Relaxed surfaces of WSi2 (C2/m)

Miller indices refer to the conventional cell with roughly a = 4.5 Å, b = 22.5 Å, c = 4.5 Å, beta = 120.2°. A slab's termination, or an adsorbate's site, needn't be the most stable one. Unless it was free, the lattice is the bulk crystal's, which may come from another functional.

A (010) slab (10 Si and 5 W atoms), relaxed in PBEsol:
15
Lattice="4.5299 0 0 2.2579 3.9269 0 0 0 23.7733" pbc="T T F"
Si 2.299 1.33 7.322
Si 4.489 2.597 7.322
W 0 0 7.477
Si 1.125 0.651 9.604
Si 5.663 3.276 9.604
W 3.394 1.963 9.655
W 0 0 11.887
Si 2.26 1.307 11.887
Si 4.528 2.62 11.887
W 3.394 1.963 14.119
Si 1.125 0.651 14.169
Si 5.663 3.276 14.169
W 0 0 16.296
Si 2.299 1.33 16.451
Si 4.489 2.597 16.451

A (11-2) slab (50 Si and 25 W atoms), relaxed in PBEsol:
75
Lattice="7.8418 0 0 1.9604 11.3141 0 0 0 24.7026" pbc="T T F"
Si 3.305 6.673 7.284
Si 8.36 6.721 7.278
W 5.866 6.621 7.497
Si 4.599 8.862 7.625
Si 7.123 8.876 7.593
W 1.953 8.778 7.767
Si 3.229 11.095 7.814
Si 8.556 11.102 7.816
Si 5.18 2.047 7.99
Si 2.675 2.052 8.024
W 5.889 11.097 7.988
Si 1.371 4.231 8.087
Si 6.476 4.214 8.084
W 7.879 2.067 8.188
W 3.943 4.348 8.313
Si 7.189 6.346 9.545
W 1.945 6.345 9.589
Si 4.561 6.389 9.671
Si 3.26 8.606 9.871
W 5.881 8.601 9.93
Si 8.485 8.6 9.871
W 1.975 10.858 10.141
Si 4.59 10.868 10.091
Si 7.193 10.869 10.087
Si 1.318 1.812 10.296
W 3.942 1.823 10.349
Si 6.556 1.814 10.293
Si 5.271 4.06 10.436
Si 2.616 4.036 10.515
W 7.862 4.085 10.525
Si 3.279 6.126 11.854
W 5.871 6.121 11.901
Si 8.458 6.131 11.959
W 1.95 8.342 12.133
Si 4.567 8.37 12.142
Si 7.177 8.371 12.137
Si 8.495 10.629 12.347
Si 3.269 10.635 12.355
W 5.882 10.632 12.351
Si 2.626 1.579 12.566
Si 5.236 1.58 12.561
W 7.853 1.608 12.57
Si 1.345 3.819 12.743
W 3.931 3.828 12.801
Si 6.524 3.824 12.849
W 1.941 5.865 14.177
Si 7.187 5.914 14.188
Si 4.532 5.89 14.267
Si 3.247 8.135 14.409
W 5.861 8.127 14.354
Si 8.485 8.138 14.407
W 1.947 10.406 14.562
Si 4.57 10.394 14.616
Si 7.174 10.396 14.612
Si 1.318 1.35 14.831
W 3.922 1.349 14.773
Si 6.543 1.343 14.832
Si 5.242 3.561 15.032
W 7.858 3.604 15.113
Si 2.614 3.603 15.157
W 5.86 5.601 16.39
W 1.924 7.883 16.515
Si 3.327 5.736 16.618
Si 8.432 5.719 16.616
Si 4.623 7.903 16.712
Si 7.127 7.898 16.679
W 5.875 10.167 16.715
W 7.849 1.171 16.936
Si 3.207 10.162 16.886
Si 8.535 10.169 16.889
Si 2.68 1.074 17.109
Si 5.204 1.088 17.077
W 3.937 3.328 17.205
Si 1.443 3.229 17.425
Si 6.498 3.277 17.419

A (15-1) slab (40 Si and 20 W atoms), relaxed in PBEsol:
60
Lattice="4.5299 0 0 1.1148 14.9365 0 0 0 25.6158" pbc="T T F"
Si 1.077 2.9 7.394
Si 2.238 5.924 7.421
Si 1.04 8.997 7.522
Si 4.416 11.972 7.508
Si 3.295 14.929 7.49
W 3.352 3.843 8.362
W 4.511 6.811 8.407
W 4.46 0.867 8.462
W 3.338 9.785 8.512
W 2.187 12.815 8.497
Si 1.089 4.654 9.16
Si 2.236 7.652 9.205
Si 2.231 1.759 9.298
Si 1.101 10.721 9.359
Si 4.483 13.705 9.352
Si 4.491 2.623 10.303
Si 3.34 5.633 10.295
Si 4.501 8.643 10.384
Si 3.358 11.596 10.373
Si 2.216 14.578 10.352
W 1.09 6.547 11.239
W 2.215 3.557 11.283
W 3.37 0.518 11.38
W 2.233 9.458 11.373
W 1.095 12.436 11.424
Si 3.355 7.349 12.223
Si 1.113 1.4 12.321
Si 4.496 4.406 12.26
Si 4.504 10.316 12.29
Si 3.369 13.341 12.358
Si 3.361 2.28 13.295
Si 2.219 5.275 13.258
Si 1.084 8.3 13.326
Si 2.233 11.268 13.393
Si 1.092 14.21 13.356
W 1.103 3.162 14.236
W 4.493 6.18 14.191
W 3.355 9.158 14.243
W 2.258 0.123 14.333
W 4.498 12.069 14.377
Si 2.23 7.02 15.243
Si 1.087 9.973 15.232
Si 4.513 1.056 15.313
Si 3.372 4.038 15.264
Si 2.248 12.983 15.32
Si 2.242 1.921 16.318
Si 1.105 4.911 16.264
Si 4.487 7.895 16.257
Si 3.352 10.964 16.411
Si 4.499 13.962 16.456
W 3.401 5.801 17.119
W 2.25 8.831 17.104
W 4.543 2.813 17.154
W 1.077 11.805 17.209
W 2.236 14.773 17.254
Si 2.293 3.687 18.126
Si 1.172 6.644 18.108
Si 4.548 9.619 18.094
Si 3.397 0.78 18.222
Si 3.35 12.692 18.195

A (041) slab (40 Si and 20 W atoms), relaxed in PBEsol:
60
Lattice="4.5297 0 0 -2.2511 13.7262 0 0 0 27.8333" pbc="T T F"
Si 2.321 3.954 7.384
Si 1.087 1.48 7.771
Si 2.2 12.281 8.104
Si 1.085 9.32 8.424
W 0.043 3.806 8.474
Si -0.124 6.383 8.627
W 3.385 0.803 8.867
W -0.03 11.529 9.169
W -1.18 8.532 9.48
Si 2.248 2.969 9.568
W 2.216 5.548 9.74
Si 1.13 0.003 9.821
Si 2.262 10.75 10.126
Si 1.108 7.748 10.419
Si 0.05 2.253 10.546
Si -0.064 4.828 10.788
Si 1.138 12.982 10.901
Si -0.004 9.995 11.213
Si 3.374 7.032 11.527
W 2.257 1.5 11.699
Si 2.28 4.084 11.834
W -1.126 12.251 12.03
W 2.266 9.249 12.329
W 1.116 6.244 12.625
Si -0.037 0.712 12.756
W -0.017 3.276 12.919
Si 1.145 11.463 13.064
Si 0.007 8.483 13.376
Si 3.386 5.509 13.697
Si 0.047 13.696 13.799
Si 2.211 2.521 14.034
Si -1.128 10.708 14.137
Si 2.251 7.734 14.457
Si 1.113 4.754 14.769
W 2.275 12.941 14.914
Si 0.016 1.779 15.077
W 1.142 9.973 15.209
W -0.008 6.969 15.504
W 3.384 3.966 15.803
Si -0.022 12.133 16
W 2.252 0.991 16.135
Si -1.116 9.186 16.306
Si 2.262 6.222 16.62
Si 1.12 3.236 16.933
Si 2.322 11.389 17.046
Si 4.459 0.238 17.288
Si 1.15 8.469 17.414
Si -0.004 5.467 17.707
Si 3.379 2.488 18.012
W 0.042 10.67 18.094
Si 0.01 13.248 18.266
W -1.091 7.685 18.353
W 2.288 4.688 18.664
W 1.124 1.688 18.966
Si 2.382 9.835 19.206
Si 1.173 6.897 19.409
W 2.215 12.411 19.36
Si 0.058 3.937 19.729
Si 3.422 1.011 20.063
Si -0.063 12.263 20.449
